SnTiBr6 (Fm-3m)

SnTiBr6 was modelled from SnTiF6 (Fm-3m; itself a constructed crystal) by replacing F by Br.

How was it computed?
r2SCAN: meta-GGA DFT (VASP), gave the structure
HSE06: hybrid DFT (VASP), at the r2SCAN geometry
PBEsol: plane-wave DFT (GPAW), relaxed for itself

Computing times, on virtual CPUs of a shared Intel Xeon server
Method | k-points | One run
r2SCAN (VASP) | 4×4×4 | not given
PBEsol (GPAW) | 4×4×4 | 2.2 min on 2 CPUs
rSCAN (GPAW) | 4×4×4 | 7.2 min on 8 CPUs
MGGAC (VASP) | 4×4×4 | not given
B3LYP (VASP) | 2×2×2 | not given
HSE06 (VASP) | 4×4×4 | not given
HSE06+BSE (VASP) | 5×5×5 | not given
PBEsol+DMFT (w2dynamics) | 6×6×6 | not given
One run is the wall time to compute the 8-atom cell from scratch, at fixed geometry with those k-points, plus any analysis of its bands, orbitals and charges, which differs between methods. HSE06 (VASP) takes its exact exchange from every second k-point along each axis. The time of a method with +BSE in its name includes its semilocal bands and screening, but not the run whose gap it borrows. DMFT's k-points and times are for primitive cells, which can have fewer atoms, and one run covers its bands and all the iterations of its loop.

A machine-learned potential finds that this structure, once disturbed, distorts and gains at least 82 meV per atom. The formation energy's elemental references include the Br2 molecule. Optical values are for the mean permittivity over polarisations, from direct transitions, broadened by 0.1 eV or more, and lack excitons, local fields and phonons. They have a k-mesh of their own (8×8×8), which can leave them a few per cent off. For HSE06 they come from the transitions of r2SCAN, all moved by the difference between the direct gaps, which can jump by a few tenths of an eV where that gap changes its k-point or its bands. The onset of absorption is not the band gap. In tests on known crystals, it was typically 23% too low in PBEsol and 8% too low in r2SCAN, but 9% too high with the hybrid HSE06. In tests on transparent crystals, the index at 589 nm was typically 11% too high in PBEsol and 6% too high in r2SCAN, and 3 or 4% off with the hybrid HSE06.

Where are the atoms?
The crystal is cubic (Fm-3m). Its primitive cell in POSCAR format:
SnTiBr6
1.0
0 5.4294 5.4294
5.4294 0 5.4294
5.4294 5.4294 0
Br Ti Sn
6 1 1
Direct
0.7684 0.2316 0.2316
0.2316 0.7684 0.7684
0.2316 0.7684 0.2316
0.7684 0.2316 0.7684
0.2316 0.2316 0.7684
0.7684 0.7684 0.2316
0 0 0
0.5 0.5 0.5

What does the calculation predict?
Property | r2SCAN | HSE06 | PBEsol
Band gap (eV) | 1.50 | 2.22 | 1.26
Formation energy (eV/atom) | −1.143 | n/a | −1.055
Volume per atom (Å³) | 40.01 | n/a | 39.01
Onset of strong absorption (10 per μm), in eV | 2.08 | 2.73 | 1.90
Reflectance at 589 nm (%) | 34.5 | 21.6 | 44.3

In r2SCAN the gap is nearly direct; the valence edge is mainly Br p and Sn s; the conduction edge is mainly Ti d. The machine-learned potential SevenNet-0 disagrees on the volume per atom, giving 42.89 Å³. Dynamical mean-field theory (PBEsol+DMFT in w2dynamics; U = 4.6 eV and J = 0.57 eV on Ti d; a static U of 3 eV on Br p) describes the paramagnet at 600 K. Such results depend on U and J, and a gap is typically 0.6 eV off. The paramagnet is an insulator, whose states are 5% Ti d just below the gap and 83% just above. It has a gap of about 1.3 eV and no large unscreened d moment. Excitons were added by the Bethe-Salpeter equation (HSE06+BSE, in VASP), on r2SCAN bands moved rigidly to the gap of HSE06. In tests, such excitons' binding energies lay 10 to 90% above those of published calculations. The ions are held still. In a polar crystal their screening weakens the real binding, at times severalfold if it is well under 1 eV. In HSE06+BSE, the lowest direct exciton's binding energy is 0.67 eV. The binding energy counts from the smallest direct gap, and that exciton is dark or weak.

What is known of its stability?
At 0 K, local-orbital LDA in the program SIESTA finds it unstable, with imaginary vibration at the zone centre (down to 65i cm⁻¹).